Relaxed structures from a DFT study of interstitial Si at the Si core of the basal 90° Shockley partial in SiC (P63mc)

They can include metastable forms and reference structures, such as a clean host or a free molecule. Learned potentials proposed many of the starting structures, and made any amorphous part.

The defect in the dipole's cell (C448Si449, charge -1, net moment 1 μB), relaxed in r2SCAN:
897
Lattice="19.5527 -20.1928 -1.5565 17.7566 20.1928 1.5522 0 0 12.3107" pbc="T T T"
Si 8.971 -2.388 -0.185
C 8.885 -5.508 -0.064
C 26.274 -2.877 -0.139
Si 24.479 -2.155 -0.056
Si 30.488 -2.071 -0.051
C 17.61 -17.956 -0.016
Si 19.394 -17.338 -0.011
C 19.471 -15.446 -0.012
Si 15.969 -14.768 -0.013
Si 21.255 -14.824 -0.014
C 15.985 -12.886 -0.013
C 21.287 -12.925 -0.016
Si 14.213 -12.266 -0.013
Si 19.516 -12.289 -0.014
Si 24.854 -12.311 -0.022
C 14.203 -10.395 -0.014
C 19.514 -10.401 -0.015
C 24.86 -10.404 -0.017
Si 12.425 -9.789 -0.015
Si 17.736 -9.765 -0.013
Si 23.07 -9.771 -0.015
Si 28.431 -9.755 -0.017
C 12.403 -7.916 -0.02
C 17.703 -7.876 -0.013
C 23.045 -7.873 -0.012
C 28.439 -7.826 -0.011
Si 8.878 -7.357 -0.036
Si 14.16 -7.283 -0.014
Si 19.47 -7.248 -0.012
Si 24.823 -7.23 -0.012
Si 30.232 -7.193 -0.014
C 14.115 -5.406 -0.01
C 19.405 -5.36 -0.011
C 24.762 -5.35 -0.011
C 30.264 -5.273 -0.014
Si 10.637 -4.889 -0.02
Si 5.411 -4.817 -0.022
Si 15.858 -4.749 -0.008
Si 21.167 -4.718 -0.014
Si 26.544 -4.694 -0.021
Si 32.097 -4.677 -0.014
C 10.647 -3.057 -0.009
C 5.498 -2.93 -0.02
C 15.754 -2.858 -0.001
C 21.034 -2.822 -0.022
C 32.247 -2.774 -0.037
Si 13.975 -2.254 0.002
Si 3.8 -2.241 0.01
Si 19.231 -2.202 -0.01
C 13.774 -0.366 0.026
C 19.033 -0.316 -0.005
C 36.041 -0.3 -0.01
C 4.067 -0.348 0.07
Si 5.94 0.242 0.121
Si 11.985 0.229 0.069
Si 27.231 0.592 0.342
Si 9.404 0.204 1.201
C 8.072 -3.031 1.363
Si 25.168 0.32 1.424
C 8.969 2.096 1.412
C 20.253 -17.978 1.533
Si 16.765 -17.308 1.526
C 22.131 -15.467 1.528
C 16.829 -15.419 1.526
Si 23.928 -14.852 1.52
Si 18.602 -14.803 1.527
C 13.333 -12.867 1.527
C 18.63 -12.91 1.526
C 23.956 -12.943 1.519
Si 16.864 -12.274 1.527
Si 22.179 -12.302 1.524
C 11.547 -10.408 1.525
C 16.857 -10.394 1.526
C 22.181 -10.409 1.525
C 27.538 -10.409 1.52
Si 9.769 -9.811 1.522
Si 15.08 -9.773 1.526
Si 20.397 -9.771 1.526
Si 25.757 -9.757 1.522
C 9.759 -7.945 1.51
C 15.051 -7.892 1.525
C 20.364 -7.876 1.528
C 25.751 -7.84 1.526
Si 11.522 -7.327 1.525
Si 16.81 -7.258 1.527
Si 22.138 -7.247 1.527
Si 27.541 -7.169 1.53
C 6.256 -5.461 1.515
C 11.499 -5.465 1.528
C 16.751 -5.374 1.53
C 22.067 -5.36 1.528
C 27.531 -5.229 1.538
Si 8.027 -4.88 1.457
Si 13.23 -4.787 1.528
Si 18.503 -4.73 1.53
Si 23.836 -4.717 1.528
Si 29.389 -4.615 1.537
C 2.903 -2.874 1.54
C 13.156 -2.896 1.54
C 18.382 -2.837 1.532
C 23.665 -2.829 1.529
C 29.762 -2.738 1.54
Si 6.376 -2.361 1.525
Si 11.389 -2.311 1.525
Si 16.589 -2.218 1.54
Si 21.872 -2.19 1.529
Si 33.175 -2.161 1.525
Si 26.38 -2.031 1.509
C 1.364 -0.317 1.55
C 21.662 -0.301 1.531
C 33.41 -0.266 1.5
Si 19.875 0.323 1.539
Si 35.201 0.345 1.523
Si 30.128 0.57 1.513
C 3.368 2.193 1.549
C 14.376 2.179 1.549
C 19.714 2.217 1.542
C 30.185 2.416 1.548
Si 5.192 2.797 1.542
Si 10.753 2.759 1.514
Si 16.149 2.821 1.545
Si 21.465 2.857 1.542
Si 31.932 2.962 1.538
C 5.257 4.696 1.533
C 10.689 4.662 1.529
C 16.065 4.712 1.542
C 21.394 4.744 1.545
C 31.963 4.83 1.54
Si 7.062 5.309 1.507
Si 12.47 5.318 1.538
Si 17.838 5.352 1.543
Si 28.428 5.462 1.546
C 7.08 7.229 1.525
C 12.444 7.229 1.54
C 17.797 7.249 1.543
C 23.119 7.271 1.546
C 28.426 7.327 1.541
Si 10.655 7.858 1.536
Si 16.014 7.869 1.543
Si 21.344 7.878 1.544
Si 26.649 7.911 1.547
C 10.657 9.776 1.541
C 16.007 9.765 1.543
C 21.329 9.758 1.542
C 26.641 9.773 1.537
Si 14.23 10.405 1.543
Si 19.559 10.391 1.543
Si 24.865 10.376 1.539
C 24.862 12.245 1.534
C 14.255 12.311 1.546
C 19.574 12.282 1.544
Si 16.044 12.93 1.546
Si 21.348 12.893 1.542
C 16.106 14.824 1.548
C 21.393 14.776 1.542
Si 17.902 15.448 1.548
Si 16.287 17.997 1.547
C 11.15 -0.421 1.591
C 16.375 -0.331 1.558
Si 3.167 0.302 1.567
Si 14.56 0.285 1.582
C 24.93 2.295 1.564
Si 26.661 2.97 1.601
C 26.668 4.84 1.573
Si 23.152 5.386 1.551
C 18.029 17.345 1.553
C 28.415 0.141 1.672
C 6.75 -0.525 1.757
Si 28.4 -1.621 1.93
C 8.279 -0.529 2.47
Si 8.807 -2.36 2.905
Si 8.878 -7.344 3.044
C 8.874 -5.483 3.019
Si 10.611 -4.833 3.048
C 24.312 -0.253 3.045
C 30.903 -0.205 3.029
Si 7.947 2.72 2.97
C 7.959 4.643 3.025
C 17.604 -17.958 3.068
Si 19.389 -17.338 3.07
C 19.467 -15.447 3.067
Si 15.964 -14.774 3.065
Si 21.252 -14.824 3.066
C 15.983 -12.891 3.065
C 21.285 -12.925 3.064
Si 14.212 -12.271 3.068
Si 19.514 -12.29 3.066
Si 24.856 -12.313 3.056
C 14.204 -10.4 3.066
C 19.513 -10.401 3.067
C 24.861 -10.404 3.061
Si 12.428 -9.795 3.063
Si 17.735 -9.767 3.067
Si 23.071 -9.771 3.064
Si 28.431 -9.754 3.06
C 12.409 -7.927 3.058
C 17.702 -7.877 3.068
C 23.046 -7.873 3.065
C 28.439 -7.825 3.067
Si 14.162 -7.284 3.062
Si 19.469 -7.248 3.068
Si 24.824 -7.228 3.063
Si 30.235 -7.196 3.071
C 14.118 -5.407 3.063
C 19.402 -5.361 3.07
C 24.762 -5.349 3.064
C 30.271 -5.281 3.079
Si 5.412 -4.822 3.064
Si 15.857 -4.747 3.07
Si 21.164 -4.719 3.07
Si 26.538 -4.674 3.097
Si 32.109 -4.69 3.078
C 5.503 -2.944 3.072
C 10.57 -2.938 3.055
C 15.751 -2.854 3.077
C 21.025 -2.826 3.076
C 32.298 -2.799 3.104
Si 3.795 -2.25 3.08
Si 13.966 -2.248 3.084
Si 19.227 -2.203 3.076
Si 24.491 -2.151 3.106
Si 30.572 -2.093 3.125
C 3.984 -0.352 3.109
C 13.688 -0.365 3.14
C 19.021 -0.317 3.074
C 36.032 -0.298 3.078
Si 5.774 0.24 3.144
Si 0.528 0.323 3.094
Si 17.232 0.31 3.086
Si 22.516 0.356 3.061
Si 32.634 0.387 3.063
C 6.077 2.13 3.066
C 11.66 2.121 3.085
C 17.061 2.204 3.082
C 22.341 2.244 3.083
C 32.756 2.282 3.077
Si 2.503 2.831 3.092
Si 13.45 2.784 3.089
Si 18.82 2.839 3.08
Si 24.081 2.893 3.083
Si 29.311 3.034 3.091
C 13.376 4.683 3.08
C 18.738 4.728 3.081
C 24.034 4.782 3.098
C 29.317 4.879 3.083
Si 9.762 5.282 3.063
Si 15.157 5.336 3.082
Si 20.501 5.367 3.082
Si 25.783 5.435 3.104
Si 31.088 5.456 3.08
C 9.76 7.21 3.073
C 15.122 7.24 3.081
C 20.462 7.257 3.083
C 25.769 7.306 3.09
Si 7.979 7.865 3.067
Si 13.334 7.863 3.081
Si 18.684 7.874 3.082
Si 23.994 7.893 3.085
Si 29.311 7.921 3.081
C 13.332 9.77 3.082
C 18.672 9.762 3.082
C 23.982 9.763 3.079
Si 11.553 10.425 3.08
Si 16.9 10.398 3.082
Si 22.211 10.383 3.08
C 11.571 12.348 3.083
C 16.922 12.297 3.084
C 22.216 12.265 3.08
Si 18.703 12.915 3.084
Si 23.989 12.863 3.073
Si 13.369 12.957 3.083
C 18.761 14.805 3.086
C 13.424 14.859 3.084
Si 20.546 15.424 3.084
Si 15.237 15.471 3.087
C 15.373 17.369 3.087
Si 18.93 17.979 3.094
C 26.242 -2.858 3.236
Si 11.815 0.22 3.186
C 27.56 2.42 3.157
Si 27.95 0.619 3.445
Si 8.342 0.213 4.292
C 8.059 -3.01 4.495
Si 30.015 0.556 4.482
C 8.799 2.082 4.501
C 20.251 -17.978 4.608
C 22.13 -15.466 4.603
C 16.817 -15.431 4.605
Si 18.594 -14.809 4.606
Si 23.927 -14.85 4.595
C 13.325 -12.886 4.605
C 18.626 -12.914 4.605
C 23.956 -12.941 4.595
Si 16.859 -12.28 4.606
Si 22.179 -12.299 4.602
C 11.547 -10.41 4.602
C 16.855 -10.398 4.606
C 22.183 -10.403 4.605
C 27.538 -10.409 4.596
Si 9.77 -9.812 4.597
Si 15.079 -9.773 4.604
Si 20.401 -9.767 4.605
Si 25.756 -9.756 4.601
C 9.76 -7.948 4.583
C 15.05 -7.891 4.604
C 20.372 -7.87 4.606
C 25.751 -7.838 4.603
Si 11.521 -7.324 4.588
Si 16.809 -7.257 4.606
Si 22.147 -7.235 4.604
Si 27.539 -7.181 4.611
C 6.257 -5.467 4.596
C 11.497 -5.46 4.581
C 16.749 -5.374 4.609
C 22.083 -5.345 4.609
C 27.53 -5.261 4.62
Si 8.019 -4.872 4.555
Si 13.236 -4.798 4.602
Si 18.501 -4.73 4.61
Si 23.854 -4.682 4.608
Si 29.346 -4.611 4.606
C 2.906 -2.869 4.621
C 13.169 -2.918 4.611
C 18.378 -2.837 4.615
C 29.39 -2.665 4.6
Si 11.407 -2.364 4.625
Si 6.38 -2.301 4.607
Si 16.588 -2.218 4.617
Si 21.867 -2.181 4.627
Si 33.191 -2.168 4.631
Si 27.344 -2.062 4.577
C 1.38 -0.318 4.642
C 16.388 -0.331 4.625
C 21.647 -0.299 4.593
C 33.411 -0.273 4.619
Si 14.585 0.287 4.64
Si 19.865 0.324 4.609
Si 35.197 0.344 4.624
Si 25.095 0.38 4.588
C 3.382 2.187 4.634
C 14.392 2.181 4.623
C 19.71 2.218 4.619
C 24.964 2.282 4.63
C 30.172 2.41 4.621
Si 10.683 2.687 4.598
Si 5.213 2.782 4.627
Si 16.157 2.824 4.621
Si 21.459 2.858 4.617
Si 31.919 2.951 4.617
C 10.656 4.622 4.609
C 5.264 4.686 4.614
C 16.07 4.714 4.62
C 21.391 4.746 4.622
C 31.957 4.822 4.617
Si 7.069 5.296 4.586
Si 12.453 5.298 4.615
Si 17.84 5.354 4.62
Si 23.145 5.4 4.624
Si 28.429 5.454 4.63
C 7.082 7.222 4.602
C 12.436 7.218 4.617
C 17.799 7.25 4.621
C 23.115 7.28 4.623
C 28.427 7.321 4.623
Si 10.653 7.859 4.613
Si 16.015 7.87 4.62
Si 21.341 7.881 4.622
Si 26.649 7.909 4.625
C 10.657 9.777 4.616
C 16.008 9.765 4.62
C 21.327 9.761 4.62
C 26.641 9.771 4.615
Si 14.231 10.407 4.62
Si 19.558 10.391 4.621
Si 24.866 10.378 4.616
C 24.864 12.25 4.611
C 14.254 12.314 4.622
C 19.573 12.282 4.622
Si 16.044 12.931 4.623
Si 21.347 12.892 4.62
C 16.106 14.826 4.626
C 21.392 14.774 4.621
Si 17.902 15.45 4.627
C 18.029 17.348 4.633
Si 16.284 17.998 4.633
C 23.667 -2.79 4.651
C 6.598 -0.405 4.686
C 26.888 -0.219 4.736
Si 3.195 0.297 4.667
Si 26.675 2.98 4.672
C 26.665 4.842 4.651
C 11.018 -0.534 4.835
C 9.479 -0.556 5.513
Si 8.971 -2.388 5.97
C 17.599 -17.963 6.141
Si 19.387 -17.342 6.145
C 19.466 -15.45 6.144
Si 15.947 -14.793 6.142
Si 21.252 -14.825 6.143
C 15.972 -12.903 6.142
C 21.286 -12.925 6.141
Si 14.206 -12.274 6.142
Si 19.514 -12.29 6.142
Si 24.854 -12.31 6.133
C 14.201 -10.401 6.141
C 19.515 -10.4 6.143
C 24.862 -10.402 6.139
Si 12.425 -9.79 6.14
Si 17.736 -9.767 6.143
Si 23.079 -9.758 6.141
Si 28.431 -9.76 6.137
C 12.402 -7.917 6.135
C 17.705 -7.876 6.144
C 23.064 -7.849 6.142
C 28.441 -7.837 6.144
Si 8.878 -7.358 6.119
Si 14.16 -7.283 6.142
Si 19.472 -7.245 6.145
Si 24.848 -7.197 6.141
Si 30.234 -7.206 6.14
C 8.885 -5.508 6.091
C 14.114 -5.407 6.145
C 19.406 -5.358 6.148
C 24.812 -5.287 6.144
C 30.265 -5.295 6.138
Si 10.637 -4.889 6.135
Si 5.412 -4.817 6.133
Si 15.855 -4.749 6.148
Si 21.168 -4.713 6.148
Si 32.088 -4.688 6.145
C 10.647 -3.057 6.145
C 5.499 -2.93 6.135
C 32.189 -2.781 6.142
Si 30.387 -2.115 6.13
C 24.223 -0.266 6.103
C 30.673 -0.218 6.082
Si 22.476 0.341 6.128
Si 32.524 0.374 6.128
C 11.686 2.122 6.141
Si 7.958 2.724 6.089
C 7.963 4.646 6.124
Si 9.762 5.286 6.143
Si 7.979 7.866 6.144
Si 26.609 -4.607 6.168
C 15.75 -2.858 6.155
C 21.02 -2.821 6.162
C 26.56 -2.671 6.211
Si 13.973 -2.254 6.157
Si 3.802 -2.241 6.165
Si 19.223 -2.202 6.159
Si 24.605 -2.124 6.155
C 13.773 -0.366 6.182
C 4.069 -0.348 6.226
C 19.027 -0.315 6.16
C 36.042 -0.302 6.155
Si 11.984 0.23 6.225
Si 0.523 0.323 6.17
Si 17.224 0.31 6.169
C 6.108 2.139 6.182
C 17.06 2.204 6.164
C 22.344 2.24 6.151
C 27.525 2.349 6.219
C 32.72 2.262 6.155
Si 2.501 2.833 6.167
Si 13.462 2.796 6.153
Si 18.821 2.837 6.161
Si 24.071 2.921 6.152
Si 29.279 2.949 6.171
Si 34.5 2.871 6.158
C 13.381 4.69 6.155
C 18.739 4.726 6.161
C 24.03 4.794 6.16
C 29.3 4.824 6.166
Si 15.16 5.339 6.157
Si 20.502 5.366 6.162
Si 25.784 5.438 6.181
Si 31.07 5.428 6.157
C 9.761 7.213 6.15
C 15.124 7.241 6.158
C 20.463 7.257 6.161
C 25.769 7.307 6.168
Si 13.335 7.862 6.155
Si 18.684 7.874 6.16
Si 23.993 7.894 6.163
Si 29.31 7.92 6.159
C 13.334 9.767 6.157
C 18.672 9.762 6.16
C 23.982 9.763 6.157
Si 11.555 10.419 6.157
Si 16.9 10.397 6.16
Si 22.211 10.383 6.158
C 11.576 12.336 6.161
C 16.921 12.296 6.162
C 22.216 12.264 6.157
Si 13.372 12.95 6.165
Si 18.703 12.915 6.162
Si 23.989 12.86 6.152
C 13.43 14.847 6.171
C 18.761 14.806 6.165
Si 20.546 15.426 6.163
Si 15.24 15.467 6.17
C 15.384 17.364 6.182
Si 18.932 17.979 6.177
Si 5.941 0.242 6.277
Si 27.171 0.526 6.495
Si 9.404 0.204 7.356
C 8.073 -3.031 7.518
Si 8.027 -4.881 7.612
Si 25.08 0.516 7.555
C 8.969 2.096 7.568
C 20.252 -17.98 7.685
C 22.131 -15.468 7.682
C 16.818 -15.429 7.68
Si 23.928 -14.851 7.675
Si 18.594 -14.808 7.68
C 13.328 -12.879 7.682
C 18.626 -12.913 7.68
C 23.956 -12.941 7.674
Si 16.858 -12.28 7.679
Si 22.18 -12.297 7.678
C 11.547 -10.41 7.679
C 16.855 -10.398 7.68
C 22.186 -10.398 7.679
C 27.537 -10.411 7.674
Si 9.769 -9.811 7.678
Si 15.079 -9.775 7.68
Si 20.403 -9.764 7.681
Si 25.757 -9.754 7.677
C 9.758 -7.946 7.666
C 15.05 -7.894 7.679
C 20.377 -7.866 7.682
C 25.754 -7.834 7.68
Si 11.521 -7.327 7.68
Si 16.809 -7.258 7.682
Si 22.154 -7.228 7.682
Si 27.543 -7.185 7.683
C 6.257 -5.461 7.67
C 11.499 -5.465 7.683
C 16.748 -5.375 7.686
C 22.096 -5.335 7.683
C 27.548 -5.266 7.69
Si 13.229 -4.787 7.683
Si 18.499 -4.729 7.686
Si 23.873 -4.677 7.682
Si 29.38 -4.655 7.687
C 2.906 -2.875 7.697
C 13.154 -2.896 7.696
C 18.367 -2.838 7.69
C 23.747 -2.787 7.683
C 29.457 -2.758 7.692
Si 6.377 -2.361 7.681
Si 11.387 -2.311 7.68
Si 16.581 -2.218 7.697
Si 21.905 -2.183 7.686
Si 33.134 -2.171 7.686
Si 27.649 -2.091 7.737
C 11.15 -0.421 7.746
C 1.368 -0.319 7.706
C 16.371 -0.331 7.715
C 21.679 -0.298 7.689
C 33.386 -0.278 7.658
Si 3.169 0.301 7.722
Si 14.558 0.285 7.739
Si 19.881 0.323 7.697
Si 35.185 0.338 7.68
Si 29.939 0.395 7.675
C 3.369 2.193 7.705
C 14.376 2.179 7.705
C 19.721 2.217 7.698
C 30.097 2.291 7.709
C 24.918 2.373 7.707
Si 5.193 2.797 7.698
Si 10.752 2.759 7.67
Si 16.149 2.821 7.701
Si 21.471 2.856 7.697
Si 31.87 2.897 7.697
C 5.257 4.696 7.689
C 10.689 4.662 7.685
C 16.065 4.713 7.698
C 21.396 4.742 7.701
C 26.67 4.839 7.727
C 31.93 4.783 7.696
Si 7.062 5.309 7.662
Si 12.47 5.318 7.694
Si 17.838 5.352 7.699
Si 23.149 5.392 7.708
Si 28.429 5.456 7.701
C 7.08 7.23 7.679
C 12.445 7.228 7.695
C 17.798 7.248 7.699
C 23.118 7.274 7.703
C 28.426 7.322 7.696
Si 10.656 7.857 7.691
Si 16.014 7.869 7.698
Si 21.343 7.879 7.7
Si 26.65 7.912 7.702
C 10.658 9.774 7.695
C 16.008 9.764 7.699
C 21.329 9.759 7.698
C 26.642 9.774 7.693
Si 14.23 10.403 7.699
Si 19.559 10.391 7.698
Si 24.865 10.376 7.695
C 24.863 12.245 7.69
C 14.255 12.309 7.703
C 19.574 12.282 7.699
Si 16.044 12.928 7.703
Si 21.349 12.893 7.697
C 16.107 14.822 7.707
C 21.394 14.776 7.698
Si 17.903 15.447 7.706
C 18.031 17.343 7.715
Si 16.288 17.995 7.716
Si 26.671 2.977 7.755
C 6.751 -0.525 7.912
C 28.166 -0.237 7.873
C 8.279 -0.529 8.626
Si 8.807 -2.36 9.061
Si 7.947 2.72 9.126
C 17.603 -17.958 9.215
Si 19.388 -17.339 9.22
C 19.467 -15.447 9.219
Si 15.962 -14.775 9.22
Si 21.252 -14.823 9.218
C 15.982 -12.892 9.221
C 21.285 -12.923 9.216
Si 14.211 -12.271 9.22
Si 19.514 -12.288 9.218
Si 24.856 -12.312 9.21
C 14.204 -10.4 9.219
C 19.514 -10.399 9.218
C 24.863 -10.403 9.215
Si 12.427 -9.795 9.218
Si 17.736 -9.766 9.218
Si 23.079 -9.76 9.218
Si 28.432 -9.761 9.214
C 12.409 -7.927 9.213
C 17.704 -7.876 9.22
C 23.063 -7.851 9.22
C 28.441 -7.838 9.22
Si 8.878 -7.344 9.2
Si 14.162 -7.284 9.216
Si 19.472 -7.246 9.22
Si 24.848 -7.203 9.22
Si 30.232 -7.202 9.23
C 8.874 -5.483 9.175
C 14.116 -5.408 9.218
C 19.406 -5.359 9.222
C 24.814 -5.295 9.219
C 30.262 -5.285 9.242
Si 5.412 -4.823 9.219
Si 10.611 -4.833 9.204
Si 15.855 -4.747 9.225
Si 21.168 -4.714 9.22
Si 32.091 -4.692 9.231
Si 26.61 -4.623 9.22
C 5.505 -2.945 9.227
C 10.57 -2.938 9.211
C 15.746 -2.855 9.233
C 21.022 -2.825 9.209
C 32.196 -2.796 9.237
C 26.561 -2.69 9.21
Si 3.797 -2.251 9.235
Si 13.963 -2.248 9.24
Si 19.225 -2.204 9.221
Si 24.647 -2.131 9.193
Si 30.411 -2.107 9.234
C 19.026 -0.318 9.228
C 36.033 -0.301 9.225
C 24.41 -0.245 9.161
C 30.837 -0.243 9.17
Si 0.528 0.321 9.245
Si 17.233 0.31 9.241
Si 22.551 0.349 9.209
Si 32.583 0.365 9.205
C 6.078 2.13 9.221
C 11.659 2.121 9.24
C 17.064 2.204 9.237
C 22.356 2.239 9.239
C 32.729 2.261 9.228
Si 2.503 2.83 9.246
Si 13.45 2.784 9.244
Si 18.823 2.839 9.235
Si 34.502 2.874 9.229
Si 29.286 2.998 9.246
C 7.959 4.643 9.18
C 13.376 4.683 9.235
C 18.74 4.727 9.237
C 29.306 4.853 9.235
Si 9.762 5.282 9.219
Si 15.157 5.335 9.237
Si 20.503 5.366 9.239
Si 31.076 5.439 9.235
C 9.76 7.21 9.229
C 15.122 7.239 9.237
C 20.463 7.256 9.238
C 25.769 7.309 9.243
Si 7.979 7.864 9.222
Si 13.334 7.862 9.236
Si 18.685 7.873 9.237
Si 23.993 7.894 9.241
Si 29.31 7.919 9.235
C 13.333 9.768 9.238
C 18.673 9.761 9.237
C 23.982 9.763 9.235
Si 11.554 10.421 9.236
Si 16.9 10.396 9.238
Si 22.211 10.383 9.236
C 11.571 12.343 9.241
C 16.922 12.294 9.24
C 22.216 12.264 9.235
Si 18.703 12.913 9.239
Si 23.989 12.862 9.228
Si 13.368 12.953 9.24
C 18.763 14.803 9.242
C 13.419 14.853 9.243
Si 20.547 15.423 9.24
Si 15.231 15.468 9.244
C 15.349 17.367 9.246
C 3.986 -0.352 9.264
C 13.686 -0.365 9.295
Si 5.775 0.239 9.3
Si 11.814 0.22 9.342
C 27.539 2.367 9.304
Si 24.079 2.913 9.263
C 24.034 4.789 9.256
Si 25.785 5.44 9.259
Si 18.934 17.977 9.25
Si 27.889 0.546 9.599
Si 8.342 0.213 10.447
Si 29.998 0.555 10.633
Si 23.927 -14.85 10.75
C 23.956 -12.941 10.749
C 9.759 -7.948 10.738
Si 11.52 -7.324 10.743
C 11.497 -5.46 10.736
Si 8.019 -4.872 10.711
Si 23.857 -4.688 10.749
C 8.059 -3.01 10.651
C 23.687 -2.796 10.694
Si 21.882 -2.184 10.733
Si 33.176 -2.168 10.75
C 21.673 -0.299 10.736
C 33.408 -0.274 10.748
C 8.799 2.082 10.657
Si 7.069 5.296 10.742
C 20.251 -17.977 10.76
Si 16.76 -17.312 10.755
C 22.13 -15.465 10.756
C 16.826 -15.423 10.758
Si 18.6 -14.805 10.758
C 13.329 -12.873 10.76
C 18.63 -12.911 10.758
Si 16.864 -12.274 10.758
Si 22.18 -12.299 10.753
C 11.547 -10.408 10.757
C 16.856 -10.393 10.758
C 22.183 -10.404 10.754
C 27.538 -10.409 10.752
Si 9.769 -9.812 10.753
Si 15.08 -9.772 10.757
Si 20.4 -9.767 10.757
Si 25.755 -9.758 10.754
C 15.05 -7.89 10.757
C 20.372 -7.87 10.758
C 25.75 -7.841 10.759
Si 16.81 -7.257 10.759
Si 22.147 -7.236 10.76
Si 27.54 -7.189 10.756
C 6.257 -5.467 10.752
C 16.75 -5.374 10.762
C 22.085 -5.345 10.757
C 27.529 -5.274 10.76
Si 13.236 -4.799 10.758
Si 18.502 -4.73 10.762
Si 29.334 -4.601 10.775
C 2.906 -2.869 10.775
C 13.169 -2.919 10.768
C 18.379 -2.838 10.764
C 29.346 -2.627 10.796
Si 11.407 -2.364 10.781
Si 6.381 -2.301 10.763
Si 16.589 -2.219 10.77
Si 27.324 -2.094 10.84
C 6.599 -0.405 10.842
C 1.38 -0.318 10.794
C 16.389 -0.332 10.778
Si 3.195 0.297 10.821
Si 14.585 0.287 10.795
Si 19.879 0.323 10.757
Si 35.195 0.343 10.764
Si 25.125 0.372 10.773
C 3.383 2.187 10.788
C 14.392 2.181 10.777
C 19.715 2.217 10.773
C 24.97 2.273 10.794
C 30.164 2.406 10.772
Si 10.683 2.687 10.753
Si 5.213 2.782 10.781
Si 16.157 2.824 10.776
Si 21.465 2.855 10.778
Si 31.913 2.947 10.77
Si 26.678 2.982 10.826
C 10.656 4.621 10.764
C 5.264 4.686 10.769
C 16.07 4.714 10.775
C 21.394 4.743 10.778
C 26.666 4.843 10.796
C 31.954 4.819 10.772
Si 12.453 5.298 10.771
Si 17.841 5.353 10.776
Si 23.148 5.396 10.789
Si 28.43 5.455 10.783
C 7.083 7.222 10.758
C 12.436 7.217 10.773
C 17.799 7.249 10.776
C 23.117 7.277 10.781
C 28.427 7.322 10.775
Si 10.654 7.857 10.769
Si 16.015 7.869 10.775
Si 21.342 7.88 10.778
Si 26.65 7.909 10.78
C 10.658 9.773 10.773
C 16.008 9.764 10.776
C 21.328 9.759 10.775
C 26.641 9.771 10.77
Si 14.231 10.406 10.776
Si 19.559 10.39 10.776
Si 24.866 10.378 10.772
C 24.864 12.25 10.767
C 14.254 12.312 10.778
C 19.573 12.281 10.777
Si 16.044 12.929 10.778
Si 21.348 12.892 10.775
C 16.106 14.823 10.78
C 21.393 14.774 10.777
Si 17.902 15.449 10.781
C 18.028 17.347 10.784
Si 16.282 17.995 10.78
C 11.018 -0.534 10.991
C 26.906 -0.251 10.961
C 9.479 -0.555 11.669
C 24.209 -0.289 12.239
C 30.739 -0.174 12.226
Si 7.958 2.724 12.244
Si 0.523 0.324 12.32
Si 17.227 0.309 12.32
Si 22.482 0.345 12.29
Si 32.565 0.391 12.266
C 6.108 2.139 12.337
C 11.686 2.122 12.296
C 17.06 2.203 12.317
C 22.341 2.239 12.313
C 32.744 2.28 12.304
Si 2.501 2.834 12.32
Si 13.462 2.796 12.308
Si 18.821 2.837 12.314
Si 24.086 2.885 12.339
Si 29.296 2.986 12.322
C 7.962 4.646 12.279
C 13.381 4.689 12.31
C 18.739 4.726 12.315
C 24.036 4.775 12.321
C 29.31 4.851 12.319
Si 9.762 5.285 12.299
Si 15.16 5.339 12.312
Si 20.502 5.365 12.317
Si 25.784 5.431 12.337
Si 31.08 5.446 12.313
C 9.761 7.212 12.306
C 15.123 7.241 12.313
C 20.463 7.256 12.316
C 25.77 7.303 12.321
Si 7.979 7.865 12.3
Si 13.335 7.862 12.311
Si 18.684 7.873 12.315
Si 23.994 7.892 12.319
Si 29.311 7.922 12.313
C 13.334 9.768 12.313
C 18.673 9.761 12.315
C 23.982 9.762 12.312
Si 11.554 10.42 12.314
Si 16.9 10.397 12.315
Si 22.211 10.382 12.314
C 11.574 12.338 12.319
C 16.922 12.296 12.317
C 22.217 12.263 12.313
Si 18.703 12.915 12.316
Si 23.989 12.86 12.308
Si 13.371 12.952 12.318
C 18.761 14.805 12.319
C 13.427 14.85 12.321
Si 20.546 15.426 12.318
Si 15.237 15.467 12.319
C 15.374 17.365 12.315
Si 18.932 17.979 12.328
C 27.542 2.407 12.36
